Relaxed point defects in Co2FeAl (Fm-3m)

Each is one defect in a periodic cell, named by the atoms that it adds and removes. Nearby atoms may have rearranged, and its site needn't be the most stable one. Unless it was free, the lattice is the bulk crystal's, which may come from another functional.

One Co vacancy (Al16Co31Fe16, net moment 78.1 μB), relaxed in r2SCAN:
63
Lattice="-5.6587 5.6587 -5.6587 5.6587 5.6587 -5.6587 5.6587 -5.6587 -5.6587" pbc="T T T"
Co 4.254 4.254 -15.557
Al 2.833 2.833 -14.148
Fe 5.655 2.83 -14.143
Fe 2.83 5.655 -14.143
Co 4.234 1.41 -12.722
Co 1.41 4.234 -12.722
Co 4.255 4.255 -12.743
Fe 0.02 0.02 -11.297
Al 2.767 0.063 -11.255
Al 0.063 2.767 -11.255
Fe 2.809 2.809 -11.297
Al 5.66 2.833 -11.321
Al 2.833 5.66 -11.321
Fe 5.655 5.655 -11.318
Co 4.234 -1.405 -9.907
Co 4.275 1.415 -9.903
Co 7.073 1.415 -9.903
Co 9.872 1.415 -9.903
Co -1.405 4.234 -9.907
Co 4.234 4.234 -9.899
Co 1.415 4.275 -9.903
Co 1.415 7.073 -9.903
Co 1.415 9.872 -9.903
Al 0.063 0.063 -8.551
Al 2.767 2.767 -8.551
Al 2.833 -2.83 -8.484
Fe 5.655 -2.825 -8.487
Fe 2.809 0.02 -8.508
Al 5.66 -0.004 -8.484
Al -2.83 2.833 -8.484
Fe 0.02 2.809 -8.508
Fe 5.658 2.833 -8.484
Fe -2.825 5.655 -8.487
Al -0.004 5.66 -8.484
Fe 2.833 5.658 -8.484
Al 5.655 5.655 -8.489
Co 4.254 -4.24 -7.064
Co 1.41 -1.405 -7.083
Co 4.255 -1.426 -7.062
Co -1.405 1.41 -7.083
Co 4.234 1.419 -7.083
Co 7.073 1.415 -7.073
Co 1.419 4.234 -7.083
Co 4.233 4.233 -7.085
Co -4.24 4.254 -7.064
Co -1.426 4.255 -7.062
Co 1.415 7.073 -7.073
Co 1.415 1.415 -7.042
Fe 2.83 -2.825 -5.663
Al 2.833 -0.004 -5.658
Fe 5.655 -0.001 -5.663
Fe -2.825 2.83 -5.663
Al -0.004 2.833 -5.658
Fe 2.833 2.833 -5.659
Al 5.655 2.828 -5.662
Fe -0.001 5.655 -5.663
Al 2.828 5.655 -5.662
Co 1.415 -1.415 -4.244
Co -1.415 1.415 -4.244
Co 1.415 1.415 -4.244
Co 4.244 1.415 -4.244
Co 1.415 4.244 -4.244
Co 1.415 1.415 -1.446

One Fe vacancy (Al16Co32Fe15, net moment 78.6 μB), relaxed in r2SCAN:
63
Lattice="-5.6587 5.6587 -5.6587 5.6587 5.6587 -5.6587 5.6587 -5.6587 -5.6587" pbc="T T T"
Co 4.259 4.259 -15.566
Al 2.83 2.83 -14.143
Fe 5.654 2.831 -14.142
Fe 2.831 5.654 -14.142
Co 4.235 1.412 -12.721
Co 7.074 1.417 -12.734
Co 1.412 4.235 -12.721
Co 4.254 4.254 -12.741
Co 0.024 0.024 -11.293
Al 2.784 0.059 -11.258
Al 0.059 2.784 -11.258
Fe 2.817 2.817 -11.297
Al 5.663 2.833 -11.32
Al 2.833 5.663 -11.32
Fe 5.655 5.655 -11.316
Co 4.235 -1.404 -9.905
Co 7.074 -1.416 -9.9
Co 4.276 1.415 -9.903
Co 7.078 1.415 -9.902
Co 9.889 1.396 -9.922
Co -1.404 4.235 -9.905
Co 4.232 4.232 -9.899
Co 1.414 4.276 -9.903
Co 1.415 7.078 -9.902
Co 1.395 9.889 -9.922
Al 2.765 2.765 -8.552
Al 2.83 -2.825 -8.487
Fe 5.654 -2.824 -8.486
Fe 2.817 0.02 -8.5
Al 5.663 -0.002 -8.484
Al 0.059 0.059 -8.534
Al -2.826 2.83 -8.487
Fe 0.02 2.817 -8.5
Fe 5.659 2.834 -8.484
Fe -2.824 5.654 -8.486
Al -0.003 5.663 -8.484
Fe 2.833 5.659 -8.484
Al 5.651 5.651 -8.503
Co 4.259 -4.249 -7.059
Co 1.412 -1.404 -7.082
Co 4.254 -1.423 -7.063
Co -1.404 1.412 -7.082
Co 4.232 1.418 -7.086
Co 7.076 1.416 -7.075
Co 1.418 4.232 -7.086
Co 4.243 4.243 -7.074
Co -4.249 4.259 -7.059
Co -1.424 4.254 -7.063
Co 1.414 1.415 -7.041
Fe 2.831 -2.824 -5.663
Al 2.833 -0.002 -5.654
Fe 5.655 0.001 -5.662
Fe -2.824 2.831 -5.663
Al -0.003 2.833 -5.654
Fe 2.833 2.834 -5.658
Al 5.651 2.814 -5.667
Fe 0.001 5.655 -5.662
Al 2.814 5.651 -5.667
Co 1.417 -1.416 -4.243
Co -1.416 1.417 -4.243
Co 1.415 1.415 -4.24
Co 4.242 1.416 -4.241
Co 1.395 1.396 -1.428

One Al vacancy (Al15Co32Fe16, net moment 83.2 μB), relaxed in r2SCAN:
63
Lattice="-5.6587 5.6587 -5.6587 5.6587 5.6587 -5.6587 5.6587 -5.6587 -5.6587" pbc="T T T"
Co 4.248 4.249 -15.526
Al 2.829 2.829 -14.141
Fe 5.666 2.829 -14.143
Fe 2.829 5.667 -14.143
Co 4.25 1.416 -12.727
Co 4.249 4.249 -12.724
Co 1.416 4.251 -12.727
Al 2.834 0.006 -11.312
Fe 5.667 0.003 -11.315
Al 0.006 2.834 -11.312
Fe 2.829 2.829 -11.337
Al 5.666 2.829 -11.314
Fe 0.002 5.668 -11.315
Al 2.828 5.666 -11.314
Co 4.25 -1.41 -9.901
Co 4.223 1.444 -9.873
Co 7.085 1.407 -9.91
Co 1.46 1.46 -9.858
Co 1.444 4.223 -9.873
Co 4.207 4.207 -9.88
Co -1.41 4.251 -9.901
Co 1.407 7.086 -9.91
Al 2.829 -2.823 -8.488
Fe 5.666 -2.825 -8.488
Al 0.006 0.006 -8.483
Fe 2.829 -0.02 -8.489
Al 5.666 0.003 -8.489
Al -2.824 2.829 -8.488
Fe -0.02 2.829 -8.489
Fe 5.667 2.852 -8.466
Fe -2.825 5.667 -8.488
Al 0.003 5.666 -8.489
Fe 2.852 5.668 -8.466
Co 2.869 2.869 -8.448
Al 5.608 5.608 -8.422
Co 4.248 -4.209 -7.069
Co 1.416 -1.41 -7.067
Co 4.249 -1.407 -7.069
Co -1.41 1.416 -7.067
Co 1.444 1.444 -7.094
Co 4.207 1.438 -7.11
Co 7.064 1.43 -7.065
Co -4.209 4.249 -7.069
Co -1.407 4.249 -7.069
Co 1.438 4.207 -7.11
Co 1.429 7.064 -7.065
Fe 2.829 -2.825 -5.651
Al 2.828 0.003 -5.651
Fe -2.825 2.829 -5.651
Al 0.003 2.829 -5.651
Al 5.608 2.895 -5.709
Al 2.895 5.608 -5.709
Fe 5.639 5.639 -5.678
Fe 0.002 0.003 -5.65
Fe 2.852 2.852 -5.65
Co 4.252 1.43 -4.253
Co 1.429 4.253 -4.253
Co 4.249 -4.249 -4.249
Co 1.405 -1.406 -4.229
Co -1.406 1.405 -4.229
Co 1.407 1.407 -4.232
Co -4.249 4.25 -4.249
Co 1.409 1.41 -1.409
